Relaxed structures from a DFT study of K on Si's site in SiC (P63mc)

They can include metastable forms and reference structures, such as a clean host or a free molecule. Learned potentials proposed many of the starting structures, and made any amorphous part.

A periodic cell (C92KSi91, charge +1, atomic moments summing to 1.2 μB), relaxed in r2SCAN:
184
Lattice="1.5389 7.9964 10.0772 10.7724 7.9964 0 -9.2335 10.6619 0" pbc="T T T"
Si -1.576 2.743 0.011
Si 1.575 2.745 0.011
Si -0.001 5.339 0.008
Si 6.149 5.331 0.003
Si -3.087 5.362 0.007
Si 3.087 5.362 0.01
Si -4.616 7.999 0.007
Si -1.539 7.997 0.007
Si 1.529 7.999 0.007
Si 4.586 8 0.009
Si 7.61 7.988 0.01
Si -3.049 10.65 0.011
Si -6.071 10.658 0.015
Si 0.007 10.657 0.01
Si 3.078 10.659 0.007
Si 6.15 10.665 0.004
Si -4.606 13.334 0.007
Si -1.558 13.3 0.009
Si 1.54 13.311 0.004
Si 4.638 13.304 0.01
Si -0.049 15.921 0.014
Si 3.126 15.922 0.015
K 1.541 18.66 0.009
C 1.538 2.663 1.895
C 0 5.331 1.897
C 3.078 5.336 1.897
C -4.619 7.998 1.893
C -1.539 7.996 1.896
C 1.537 7.997 1.895
C 4.612 7.997 1.896
C 7.696 7.995 1.894
C -6.157 10.661 1.9
C -3.075 10.66 1.895
C 0.002 10.661 1.897
C 3.08 10.662 1.895
C 6.161 10.662 1.892
C 9.235 10.661 1.896
C -4.619 13.326 1.893
C -1.544 13.323 1.894
C 1.54 13.329 1.889
C 4.623 13.325 1.894
C 7.693 13.332 1.891
C -3.079 15.992 1.889
C -0.001 15.992 1.899
C 3.078 15.993 1.9
C 1.539 18.657 2.357
Si 1.541 4.449 2.528
Si -1.544 4.451 2.526
Si -3.079 7.109 2.524
Si 0.002 7.112 2.527
Si 3.072 7.113 2.53
Si 6.147 7.103 2.524
Si -4.607 9.77 2.532
Si -1.537 9.774 2.525
Si 1.541 9.772 2.525
Si 4.62 9.777 2.522
Si 7.691 9.774 2.533
Si -6.152 12.44 2.535
Si -3.079 12.435 2.528
Si 0 12.441 2.52
Si 3.079 12.442 2.52
Si 6.159 12.438 2.527
Si -4.616 15.103 2.522
Si -1.548 15.096 2.529
Si 1.539 15.098 2.533
Si 4.624 15.097 2.531
Si 10.773 9.827 2.598
Si -0.047 17.741 2.598
Si 3.126 17.742 2.601
C 1.541 4.442 4.417
C 0.001 7.109 4.425
C 3.075 7.11 4.427
C -4.613 9.774 4.423
C -1.538 9.774 4.414
C 1.54 9.771 4.423
C 4.618 9.775 4.412
C 7.695 9.769 4.426
C -6.158 12.437 4.428
C -3.078 12.436 4.419
C -0.001 12.446 4.409
C 3.077 12.447 4.408
C 6.154 12.437 4.42
C 9.223 12.438 4.413
C -4.612 15.1 4.41
C -1.541 15.102 4.419
C 1.538 15.108 4.426
C 4.616 15.102 4.421
C 7.687 15.103 4.412
C -3.077 17.767 4.41
C -0.023 17.755 4.478
C 3.104 17.755 4.48
C 1.538 20.463 4.478
Si -0.01 5.325 5.025
Si -1.55 7.994 5.024
Si 4.624 7.995 5.024
Si -3.074 10.662 5.044
Si 0 10.674 5.022
Si 3.079 10.675 5.022
Si 6.153 10.662 5.044
Si -4.612 13.325 5.044
Si -1.54 13.327 5.041
Si 1.538 13.328 5.04
Si 4.616 13.327 5.041
Si 7.688 13.329 5.042
Si -6.145 15.988 5.026
Si -3.078 15.991 5.04
Si 6.153 15.992 5.043
Si 1.538 7.998 5.06
Si 9.221 10.671 5.064
Si -0.006 15.978 5.066
Si 3.082 15.979 5.068
Si -1.552 18.656 5.063
Si 1.54 18.656 5.058
Si 4.632 18.659 5.069
Si 3.086 21.334 5.069
C -3.076 10.662 6.933
C -0.004 10.688 6.898
C 3.082 10.689 6.898
C 6.155 10.663 6.935
C -4.609 13.322 6.931
C -1.539 13.335 6.928
C 1.538 13.331 6.931
C 4.616 13.336 6.928
C 7.69 13.327 6.932
C 10.752 13.309 6.899
C -6.134 15.976 6.901
C -3.075 15.994 6.929
C -0.001 15.989 6.945
C 3.076 15.988 6.947
C 6.147 15.993 6.928
C 9.208 15.983 6.899
C -4.593 18.65 6.899
C -1.538 18.656 6.941
C 1.541 18.656 6.943
C 4.622 18.659 6.947
C -0.01 21.32 6.943
C 1.538 7.996 7.009
C 3.083 21.324 6.95
Si -0.061 8.919 7.501
Si 3.138 8.921 7.5
Si 1.539 11.554 7.543
Si 9.231 14.214 7.545
Si -7.694 16.81 7.504
Si -4.614 16.882 7.545
Si -1.544 11.564 7.554
Si 4.622 11.566 7.555
Si 7.691 11.552 7.568
Si -3.077 14.219 7.56
Si 0 14.216 7.567
Si 3.076 14.215 7.568
Si 6.153 14.221 7.562
Si -1.539 16.879 7.568
Si 1.538 16.878 7.572
Si 4.612 16.88 7.57
Si 7.679 16.881 7.556
Si -3.067 19.548 7.562
Si 0.001 19.541 7.57
Si 3.08 19.542 7.574
Si 6.159 19.545 7.57
Si 1.531 22.2 7.563
Si 4.63 22.201 7.563
C 3.46 9.107 9.31
C 10.391 17.102 9.31
C 3.078 24.437 9.314
C 1.539 11.548 9.448
C 9.239 14.217 9.448
C -4.624 16.889 9.449
C -1.569 11.601 9.453
C 4.649 11.6 9.455
C -3.084 14.229 9.456
C 0.002 14.218 9.461
C 3.076 14.218 9.463
C 6.16 14.23 9.457
C -1.542 16.876 9.462
C 1.534 16.88 9.464
C 4.6 16.881 9.463
C 7.64 16.886 9.455
C 0.009 19.531 9.462
C 3.081 19.537 9.464
C 6.159 19.537 9.462
C -3.02 19.551 9.459
C -1.536 22.216 9.46
C 1.514 22.159 9.459
C 4.645 22.161 9.459

A periodic cell (C92KSi91, charge -2, atomic moments summing to 0.6 μB), relaxed in r2SCAN:
184
Lattice="1.5389 7.9964 10.0772 10.7724 7.9964 0 -9.2335 10.6619 0" pbc="T T T"
Si -1.581 2.744 0.004
Si 0.005 5.325 0.004
Si -3.091 5.365 0.006
Si 3.094 5.362 0.011
Si -4.63 8.009 -0.001
Si -1.539 7.992 0.002
Si 1.524 7.997 0.004
Si 4.582 8.002 0.009
Si 7.605 7.991 0.002
Si -3.05 10.647 0.007
Si 0.009 10.658 0.001
Si 3.075 10.66 0.003
Si 6.146 10.664 0.003
Si -4.616 13.328 0.001
Si -1.556 13.292 0.005
Si 4.637 13.303 0.009
C 1.54 2.667 1.894
C 0 5.329 1.893
C 3.08 5.343 1.899
C -4.621 7.998 1.891
C -1.539 7.994 1.892
C 1.534 7.997 1.891
C 4.612 7.997 1.896
C 7.699 7.993 1.889
C -6.153 10.662 1.895
C -3.072 10.653 1.897
C 0.004 10.66 1.891
C 3.078 10.662 1.892
C 6.16 10.659 1.893
C 9.236 10.658 1.891
C -4.618 13.324 1.894
C -1.55 13.318 1.894
C 1.539 13.328 1.888
C 4.627 13.321 1.897
C 7.693 13.331 1.892
C -3.075 15.991 1.887
C 0 15.99 1.89
C 3.079 15.99 1.892
C 1.545 18.655 2.321
Si -1.541 4.438 2.525
Si 1.543 4.436 2.524
Si -3.086 7.11 2.518
Si 0 7.107 2.526
Si 3.072 7.114 2.534
Si 6.159 7.105 2.521
Si -4.623 9.777 2.522
Si -1.537 9.773 2.522
Si 1.54 9.772 2.525
Si 4.618 9.775 2.523
Si 7.7 9.767 2.526
Si -6.163 12.433 2.526
Si -3.083 12.431 2.526
Si -0.001 12.443 2.512
Si 3.078 12.445 2.516
Si 6.158 12.435 2.529
Si -4.615 15.101 2.516
Si -1.531 15.102 2.518
Si 1.54 15.113 2.519
Si 4.609 15.106 2.52
Si 10.783 9.763 2.583
Si 0.015 17.765 2.579
Si 3.076 17.77 2.57
C 1.541 4.453 4.417
C -0.004 7.109 4.418
C 3.07 7.116 4.425
C -4.609 9.773 4.422
C -1.537 9.772 4.411
C 1.537 9.774 4.417
C 4.614 9.776 4.413
C 7.695 9.769 4.425
C -6.161 12.438 4.43
C -3.082 12.433 4.421
C -0.002 12.449 4.402
C 3.075 12.448 4.406
C 6.153 12.432 4.423
C 9.219 12.442 4.412
C -4.611 15.102 4.406
C -1.544 15.096 4.415
C 1.537 15.11 4.423
C 4.618 15.096 4.418
C 7.681 15.102 4.406
C -3.082 17.765 4.409
C -0.05 17.741 4.473
C 3.128 17.74 4.474
C 1.539 20.494 4.479
Si -0.011 5.327 5.035
Si -1.554 7.989 5.021
Si 4.62 7.993 5.035
Si -3.075 10.658 5.042
Si -0.001 10.677 5.019
Si 3.075 10.674 5.032
Si -4.621 13.327 5.043
Si -1.543 13.327 5.037
Si 1.537 13.335 5.038
Si 4.615 13.326 5.043
Si 7.687 13.328 5.043
Si -6.146 15.994 5.034
Si -3.078 15.991 5.04
Si 6.148 15.993 5.039
Si 1.54 18.657 4.976
Si 1.532 7.999 5.076
Si 6.153 10.655 5.051
Si 9.228 10.672 5.067
Si -0.012 15.984 5.061
Si 3.085 15.985 5.061
Si -1.553 18.651 5.065
Si 4.626 18.654 5.063
Si 3.079 21.343 5.069
C -3.077 10.663 6.932
C -0.01 10.695 6.888
C 3.071 10.688 6.897
C 6.146 10.659 6.94
C -4.613 13.327 6.931
C -1.543 13.337 6.925
C 1.537 13.332 6.929
C 4.614 13.33 6.931
C 7.682 13.325 6.932
C 10.746 13.314 6.9
C -6.134 15.984 6.897
C -3.075 15.994 6.928
C -0.001 15.984 6.945
C 3.071 15.985 6.946
C 6.141 15.997 6.927
C 9.199 15.982 6.889
C -4.602 18.648 6.898
C -1.547 18.66 6.945
C 1.542 18.658 6.91
C 4.625 18.665 6.948
C -0.013 21.321 6.948
C 1.529 8 6.983
C 3.086 21.333 6.953
Si -0.06 8.918 7.487
Si 1.538 11.55 7.546
Si 9.232 14.212 7.547
Si 3.135 8.921 7.569
Si 7.686 11.546 7.571
Si -1.545 11.566 7.556
Si 4.608 11.552 7.575
Si -3.082 14.223 7.561
Si -0.001 14.214 7.565
Si 3.076 14.214 7.568
Si 6.148 14.221 7.561
Si -7.696 16.808 7.567
Si -4.623 16.888 7.553
Si -1.541 16.882 7.565
Si 1.535 16.89 7.557
Si 4.604 16.884 7.564
Si 7.679 16.88 7.555
Si -3.085 19.542 7.584
Si 0.004 19.537 7.56
Si 3.073 19.548 7.56
Si 6.159 19.551 7.57
Si 1.533 22.211 7.579
Si 4.623 22.22 7.583
C 3.433 9.089 9.313
C 10.316 17.145 9.269
C 3.081 24.458 9.307
C 1.539 11.544 9.446
C 9.242 14.216 9.445
C -4.619 16.887 9.448
C -1.578 11.612 9.454
C 4.647 11.622 9.467
C -3.082 14.231 9.456
C 0.004 14.214 9.46
C 3.077 14.22 9.462
C 6.164 14.238 9.456
C -1.537 16.868 9.459
C 1.533 16.88 9.456
C 4.593 16.881 9.458
C 7.625 16.886 9.453
C -3.004 19.539 9.473
C 0.012 19.52 9.457
C 3.082 19.537 9.456
C 6.16 19.532 9.461
C 1.496 22.144 9.468
C -1.539 22.212 9.462
C 4.666 22.152 9.471
K 12.183 16.06 10.012
Si 3.131 10.677 10.063
Si 7.699 13.328 10.076
Si -4.585 18.687 10.063
Si 3.083 21.318 10.072
Si 1.553 23.929 10.059
Si 4.611 23.947 10.06

A periodic cell (C92KSi91, atomic moments summing to 1.8 μB), relaxed in r2SCAN:
184
Lattice="1.5389 7.9964 10.0772 10.7724 7.9964 0 -9.2335 10.6619 0" pbc="T T T"
Si -0.001 5.335 0.001
Si -3.088 5.364 0.003
Si 3.088 5.364 0.005
Si -4.622 8.002 0
Si -1.539 7.997 0.003
Si 1.527 7.999 0.003
Si 4.585 8.002 0.005
Si -3.048 10.65 0.006
Si -6.083 10.669 0.002
Si 0.008 10.658 0.004
Si 3.078 10.659 0.001
Si -4.61 13.332 0
Si -1.558 13.299 0.003
Si 4.638 13.303 0.004
Si -0.036 15.926 0
Si 3.111 15.928 0.001
C 1.538 2.666 1.889
C -0.001 5.333 1.891
C 3.079 5.338 1.893
C -4.618 7.998 1.889
C -1.539 7.998 1.892
C 1.537 7.998 1.89
C 4.61 7.998 1.892
C 7.694 7.995 1.888
C -6.154 10.661 1.893
C -3.073 10.659 1.892
C 0.003 10.662 1.892
C 3.08 10.663 1.89
C 6.161 10.661 1.887
C 9.234 10.663 1.889
C -4.62 13.326 1.89
C -1.544 13.322 1.89
C 1.54 13.33 1.885
C 4.623 13.324 1.89
C 7.692 13.334 1.888
C -3.08 15.993 1.884
C -0.002 15.992 1.891
C 3.079 15.993 1.892
C 1.539 18.658 2.333
Si -1.544 4.448 2.519
Si 1.54 4.446 2.521
Si -3.08 7.11 2.52
Si 0.002 7.111 2.523
Si 3.072 7.113 2.527
Si 6.15 7.105 2.518
Si -4.61 9.773 2.525
Si -1.536 9.774 2.523
Si 1.541 9.773 2.522
Si 4.62 9.777 2.518
Si 7.694 9.772 2.524
Si -6.156 12.439 2.526
Si -3.08 12.436 2.523
Si 0.001 12.442 2.516
Si 3.078 12.443 2.515
Si 6.159 12.437 2.523
Si -4.616 15.103 2.517
Si -1.545 15.099 2.521
Si 1.538 15.103 2.523
Si 4.621 15.1 2.523
Si 10.772 9.815 2.584
Si -0.036 17.749 2.583
Si 3.114 17.75 2.586
C 1.541 4.445 4.412
C 0.001 7.111 4.419
C 3.074 7.111 4.421
C -4.611 9.774 4.418
C -1.537 9.775 4.412
C 1.54 9.772 4.418
C 4.618 9.776 4.409
C 7.695 9.769 4.421
C -6.159 12.437 4.423
C -3.077 12.437 4.415
C -0.001 12.447 4.405
C 3.076 12.447 4.404
C 6.154 12.437 4.416
C 9.223 12.439 4.408
C -4.613 15.099 4.406
C -1.541 15.102 4.414
C 1.538 15.11 4.42
C 4.617 15.102 4.415
C 7.688 15.104 4.408
C -3.079 17.767 4.406
C -0.026 17.754 4.47
C 3.107 17.754 4.472
C 1.537 20.468 4.471
Si -0.01 5.328 5.023
Si -1.548 7.994 5.025
Si 4.622 7.995 5.024
Si -3.074 10.662 5.042
Si 0.001 10.673 5.024
Si 3.079 10.674 5.023
Si 6.154 10.661 5.042
Si -4.614 13.325 5.041
Si -1.54 13.329 5.038
Si 1.538 13.331 5.037
Si 4.616 13.328 5.037
Si 7.689 13.329 5.038
Si -6.147 15.99 5.025
Si -3.079 15.992 5.035
Si 6.153 15.993 5.039
Si 1.54 18.658 5.04
Si 1.539 7.998 5.062
Si 9.222 10.671 5.059
Si -0.007 15.983 5.059
Si 3.083 15.983 5.06
Si -1.551 18.655 5.058
Si 4.631 18.658 5.063
Si 3.083 21.335 5.063
C -3.075 10.662 6.93
C -0.002 10.688 6.895
C 3.081 10.689 6.895
C 6.153 10.662 6.932
C -4.609 13.323 6.928
C -1.539 13.336 6.925
C 1.538 13.332 6.927
C 4.616 13.337 6.925
C 7.689 13.328 6.928
C 10.751 13.31 6.894
C -6.134 15.977 6.897
C -3.076 15.994 6.923
C -0.001 15.99 6.94
C 3.076 15.989 6.941
C 6.147 15.995 6.924
C 9.209 15.983 6.896
C -4.594 18.65 6.896
C -1.538 18.656 6.937
C 1.541 18.658 6.934
C 4.623 18.66 6.943
C -0.011 21.321 6.939
C 3.082 21.326 6.945
C 1.538 7.996 6.997
Si -0.059 8.919 7.516
Si 3.135 8.92 7.515
Si 1.539 11.552 7.542
Si 9.233 14.216 7.543
Si -7.695 16.813 7.516
Si -4.617 16.884 7.543
Si -1.541 11.562 7.556
Si 4.619 11.564 7.556
Si 7.69 11.552 7.565
Si -3.077 14.221 7.557
Si 0 14.217 7.563
Si 3.076 14.216 7.563
Si 6.153 14.222 7.558
Si -1.54 16.879 7.564
Si 1.537 16.881 7.565
Si 4.613 16.881 7.566
Si 7.683 16.88 7.557
Si -3.07 19.546 7.563
Si 0.001 19.542 7.565
Si 3.08 19.545 7.568
Si 6.161 19.545 7.566
Si 1.53 22.204 7.564
Si 4.628 22.204 7.563
C 3.457 9.107 9.306
C 10.393 17.101 9.305
C 3.077 24.439 9.308
C 1.539 11.55 9.444
C 9.236 14.216 9.444
C -4.622 16.89 9.445
C -1.569 11.612 9.453
C 4.649 11.611 9.454
C -3.084 14.231 9.453
C 0.002 14.22 9.457
C 3.075 14.22 9.458
C 6.16 14.233 9.454
C -1.541 16.874 9.459
C 1.533 16.881 9.459
C 4.595 16.881 9.459
C 7.633 16.883 9.454
C -3.011 19.546 9.458
C 0.011 19.529 9.457
C 3.082 19.538 9.459
C 6.161 19.535 9.458
C -1.538 22.215 9.456
C 1.506 22.155 9.457
C 4.652 22.157 9.457
K 1.541 7.996 10.054
Si -0.041 10.725 10.074
Si 3.118 10.727 10.075
Si 7.691 13.33 10.074
Si 9.161 15.996 10.073
Si 7.694 18.66 10.075
Si 3.079 21.312 10.073

A periodic cell (C92KSi91, charge -1, atomic moments summing to 1.2 μB), relaxed in r2SCAN:
184
Lattice="1.5389 7.9964 10.0772 10.7724 7.9964 0 -9.2335 10.6619 0" pbc="T T T"
Si 1.567 2.741 0.011
Si -0.005 5.33 0.003
Si -3.092 5.36 0.006
Si 3.088 5.361 0.008
Si -4.622 8.004 0.002
Si -1.54 7.994 0.004
Si 1.524 7.998 0.004
Si 4.585 8.002 0.008
Si -6.071 10.67 0.013
Si -3.047 10.651 0.006
Si 0.008 10.655 0.003
Si 3.077 10.656 0.003
Si 6.159 10.657 0
Si -4.607 13.338 0.003
Si -1.555 13.299 0.004
Si 1.539 13.309 -0.001
Si 4.638 13.301 0.007
Si -0.049 15.927 0.01
Si 3.116 15.916 0.011
C 1.536 2.667 1.895
C -0.004 5.331 1.893
C 3.078 5.337 1.895
C -4.623 8.003 1.89
C -1.541 7.996 1.893
C 1.533 7.995 1.892
C 4.607 7.994 1.896
C 7.693 7.994 1.89
C -6.157 10.663 1.896
C -3.073 10.657 1.893
C 0.003 10.66 1.892
C 3.077 10.661 1.892
C 6.158 10.659 1.892
C 9.231 10.662 1.892
C -4.616 13.326 1.891
C -1.544 13.321 1.89
C 1.539 13.328 1.887
C 4.622 13.326 1.893
C 7.689 13.337 1.893
C -3.076 15.992 1.886
C -0.002 15.992 1.893
C 3.077 15.995 1.894
C 1.536 18.66 2.276
Si -1.548 4.436 2.517
Si 1.537 4.442 2.524
Si -3.084 7.111 2.522
Si -0.002 7.107 2.526
Si 3.072 7.112 2.529
Si 6.16 7.11 2.514
Si -4.617 9.777 2.53
Si -1.536 9.772 2.526
Si 1.539 9.769 2.525
Si 4.619 9.773 2.517
Si 7.7 9.767 2.522
Si -6.16 12.44 2.526
Si -3.078 12.434 2.525
Si 0 12.44 2.517
Si 3.079 12.441 2.515
Si 6.159 12.434 2.522
Si -4.614 15.104 2.515
Si -1.538 15.102 2.523
Si 1.537 15.108 2.523
Si 4.615 15.105 2.527
Si 10.764 9.764 2.569
Si 0.005 17.779 2.567
Si 3.065 17.777 2.579
C 1.542 4.449 4.414
C 0 7.107 4.422
C 3.074 7.11 4.422
C -4.607 9.774 4.423
C -1.533 9.771 4.415
C 1.541 9.771 4.42
C 4.617 9.774 4.409
C 7.695 9.768 4.423
C -6.157 12.437 4.424
C -3.076 12.432 4.418
C 0.003 12.445 4.406
C 3.078 12.449 4.404
C 6.154 12.434 4.417
C 9.218 12.44 4.409
C -4.608 15.098 4.405
C -1.541 15.095 4.416
C 1.539 15.11 4.42
C 4.62 15.1 4.419
C 7.685 15.104 4.41
C -3.078 17.762 4.405
C -0.044 17.741 4.465
C 3.123 17.745 4.47
C 1.539 20.487 4.468
Si -0.014 5.322 5.022
Si -1.548 7.99 5.033
Si 4.627 7.991 5.019
Si -3.068 10.657 5.048
Si 0.003 10.671 5.032
Si 3.08 10.675 5.02
Si 6.157 10.656 5.04
Si -4.614 13.322 5.039
Si -1.538 13.324 5.041
Si 1.539 13.334 5.039
Si 4.618 13.328 5.039
Si 7.688 13.329 5.039
Si -6.143 15.986 5.021
Si -3.074 15.99 5.036
Si 6.154 15.995 5.044
Si 1.537 18.658 4.984
Si 1.537 7.995 5.065
Si 9.228 10.669 5.057
Si -0.009 15.986 5.059
Si 3.086 15.986 5.061
Si -1.548 18.65 5.055
Si 4.629 18.654 5.063
Si 3.079 21.336 5.059
C -3.068 10.657 6.936
C 0.005 10.683 6.9
C 3.082 10.692 6.892
C 6.152 10.662 6.932
C -4.606 13.319 6.927
C -1.538 13.328 6.928
C 1.541 13.33 6.928
C 4.617 13.334 6.927
C 7.687 13.324 6.929
C 10.75 13.305 6.894
C -6.129 15.972 6.894
C -3.074 15.991 6.926
C 0.001 15.982 6.943
C 3.075 15.985 6.944
C 6.15 15.997 6.93
C 9.217 15.976 6.9
C -4.589 18.651 6.893
C -1.539 18.657 6.939
C 1.543 18.657 6.911
C 4.628 18.662 6.946
C -0.012 21.319 6.94
C 3.088 21.326 6.945
C 1.545 7.992 6.992
Si 3.138 8.922 7.497
Si 9.232 14.215 7.548
Si -7.695 16.808 7.496
Si -4.614 16.883 7.542
Si -0.063 8.92 7.567
Si 7.69 11.549 7.566
Si -1.532 11.553 7.572
Si 1.537 11.55 7.55
Si 4.62 11.563 7.558
Si -3.074 14.216 7.558
Si 0.001 14.211 7.566
Si 3.077 14.214 7.568
Si 6.154 14.223 7.56
Si -1.536 16.879 7.56
Si 1.536 16.887 7.556
Si 4.611 16.881 7.565
Si 7.696 16.875 7.572
Si -3.065 19.547 7.561
Si 0.008 19.537 7.554
Si 3.077 19.541 7.557
Si 6.168 19.542 7.569
Si 1.532 22.198 7.559
Si 4.632 22.2 7.561
C 3.498 9.136 9.29
C 10.437 17.075 9.323
C 3.073 24.387 9.289
C 1.535 11.551 9.449
C 9.235 14.218 9.446
C -4.63 16.894 9.445
C -1.568 11.615 9.463
C 4.647 11.605 9.455
C -3.088 14.235 9.454
C -0.001 14.22 9.46
C 3.074 14.219 9.462
C 6.158 14.23 9.454
C -1.541 16.876 9.456
C 1.53 16.881 9.454
C 4.591 16.879 9.458
C 7.628 16.875 9.463
C 0.012 19.528 9.453
C 3.081 19.535 9.453
C 6.161 19.533 9.46
C -3.012 19.552 9.459
C -1.535 22.216 9.458
C 1.511 22.154 9.454
C 4.649 22.153 9.457
K -7.587 18.597 9.958
Si -0.045 10.679 10.067
Si 7.695 13.334 10.076
Si 9.198 16.021 10.066

A periodic cell (C48KSi47, net moment 3 μB), relaxed in HSE06:
96
Lattice="0 0 10.0772 9.2335 5.3309 0 0 10.6619 0" pbc="T T T"
Si 3.078 5.333 0.005
Si 6.157 10.662 0.005
C 1.537 2.663 1.889
C 4.618 2.667 1.881
C 3.076 5.33 1.887
C 6.156 5.33 1.887
C 1.54 7.998 1.887
C 4.615 7.997 1.881
C 7.696 7.998 1.887
C 3.076 10.662 1.889
C 6.154 10.664 1.887
C 9.232 10.661 1.88
C 7.694 13.331 1.888
C 0.001 0 2.327
Si 3.08 1.78 2.519
Si 1.537 4.448 2.517
Si 4.609 4.441 2.517
Si 3.081 7.103 2.517
Si 6.152 7.11 2.517
Si 4.622 9.77 2.517
Si 7.691 9.78 2.517
Si 6.15 12.437 2.517
Si 9.232 12.436 2.518
Si 7.661 4.426 2.583
Si 9.23 7.145 2.583
Si 1.57 9.754 2.583
C 3.074 1.776 4.412
C 4.607 4.438 4.404
C 1.537 4.453 4.403
C -0.001 7.112 4.41
C 3.086 7.103 4.404
C 6.158 7.107 4.41
C 4.625 9.768 4.403
C 7.694 9.786 4.404
C 6.146 12.436 4.403
C 0 1.81 4.469
C 7.667 4.428 4.47
C 1.567 9.757 4.47
Si 0.001 0.001 5.05
Si 1.545 2.687 5.04
Si 4.614 2.665 5.034
Si 0 5.336 5.034
Si 3.077 5.331 5.029
Si 6.134 5.327 5.039
Si 1.554 7.981 5.04
Si 4.62 7.995 5.033
Si 7.688 8.019 5.039
Si 3.1 10.658 5.04
Si 6.155 10.664 5.029
Si 7.68 13.313 5.041
C 1.547 2.695 6.907
C 4.615 2.666 6.923
C -0.001 5.333 6.923
C 3.078 5.333 6.912
C 6.127 5.326 6.906
C 1.56 7.976 6.906
C 4.618 7.996 6.922
C 7.686 8.026 6.904
C 3.106 10.655 6.907
C 6.155 10.662 6.912
C 7.674 13.306 6.907
C 9.232 5.331 6.995
Si 1.594 0.921 7.507
Si -0.001 3.555 7.545
Si 6.156 3.556 7.544
Si 7.638 6.254 7.512
Si 0.001 8.82 7.512
Si 3.079 8.885 7.545
Si 3.087 3.566 7.556
Si 1.543 6.209 7.556
Si 4.605 6.223 7.557
Si 6.149 8.895 7.556
Si 7.69 11.539 7.556
Si 4.63 11.554 7.555
C 1.919 1.108 9.303
C 7.32 6.439 9.305
C 0.003 8.453 9.305
C 0 3.541 9.445
C 6.171 3.563 9.444
C 1.554 6.168 9.449
C 3.067 8.892 9.445
C 6.118 8.927 9.45
C 4.668 11.566 9.45
C 3.117 3.592 9.45
C 4.56 6.234 9.451
C 7.679 11.495 9.451
K 0.003 0.004 10.045
Si 1.581 2.729 10.075
Si 4.627 2.672 10.07
Si 6.082 5.339 10.073
Si 1.571 7.932 10.074
Si 4.607 8.002 10.069
Si 7.654 8.058 10.073
Si 3.153 10.667 10.075
Si 9.232 10.652 10.069
Si 7.665 13.261 10.074

A periodic cell (C48KSi47, charge -1, net moment 2 μB), relaxed in HSE06:
96
Lattice="0 0 10.0772 9.2335 5.3309 0 0 10.6619 0" pbc="T T T"
Si 1.566 2.741 0.009
Si 3.075 5.337 0.012
Si 1.576 7.921 0.009
Si 3.163 10.67 0.009
Si 6.151 10.665 0.012
Si 7.644 13.268 0.009
C 1.531 2.669 1.893
C 4.613 2.671 1.885
C 3.07 5.334 1.894
C 6.15 5.334 1.892
C 1.535 8.002 1.892
C 4.612 7.999 1.885
C 7.69 8.001 1.891
C 3.071 10.664 1.893
C 6.149 10.667 1.894
C 9.227 10.664 1.885
C 7.687 13.332 1.894
C 9.227 5.335 2.257
Si 3.071 1.781 2.516
Si 1.532 4.449 2.52
Si 4.615 4.449 2.516
Si 3.077 7.11 2.519
Si 6.157 7.107 2.518
Si 4.614 9.772 2.519
Si 7.688 9.771 2.516
Si 6.146 12.442 2.52
Si 9.226 12.443 2.516
Si 7.698 4.459 2.568
Si 9.22 7.096 2.568
Si 1.518 9.785 2.577
C 3.07 1.776 4.412
C 4.604 4.437 4.406
C 1.536 4.461 4.407
C 3.09 7.103 4.407
C 6.159 7.106 4.417
C 4.628 9.765 4.406
C 7.693 9.788 4.406
C 6.139 12.433 4.407
C 9.231 12.446 4.412
C 7.652 4.421 4.468
C 9.231 7.156 4.467
C 1.577 9.751 4.468
Si 1.536 2.692 5.034
Si 4.609 2.666 5.035
Si 3.079 5.332 5.033
Si 6.137 5.323 5.048
Si 9.231 5.333 5.011
Si 1.559 7.984 5.036
Si 4.626 7.992 5.04
Si 7.693 8.019 5.047
Si 3.099 10.652 5.035
Si 6.155 10.661 5.033
Si 9.23 10.67 5.035
Si 7.672 13.318 5.035
C 1.549 2.699 6.902
C 4.615 2.665 6.927
C -0.001 5.333 6.926
C 3.08 5.332 6.918
C 6.129 5.323 6.911
C 1.561 7.969 6.904
C 4.619 7.996 6.931
C 7.688 8.025 6.91
C 3.112 10.657 6.903
C 6.155 10.66 6.918
C 7.671 13.302 6.902
C 0.003 10.66 6.98
Si 1.594 0.923 7.485
Si -0.001 8.821 7.486
Si 3.079 8.885 7.545
Si 3.086 3.566 7.558
Si 6.157 3.56 7.551
Si 1.545 6.206 7.558
Si 4.615 6.22 7.573
Si 7.631 6.257 7.566
Si 6.155 8.888 7.573
Si 9.229 8.883 7.551
Si 7.689 11.539 7.558
Si 4.631 11.555 7.558
C 1.959 1.139 9.285
C 7.368 6.412 9.324
C 9.228 13.73 9.286
C 6.162 3.569 9.448
C 3.06 8.897 9.446
C 9.225 8.876 9.448
C 3.11 3.598 9.454
C 1.545 6.164 9.453
C 4.55 6.229 9.463
C 6.117 8.942 9.463
C 7.675 11.503 9.454
C 4.667 11.576 9.454
K 0.116 10.597 9.948
Si 4.624 2.684 10.075
Si 6.121 5.372 10.064
Si 4.612 8 10.072
Si 7.643 8.009 10.064
Si 9.221 10.647 10.074
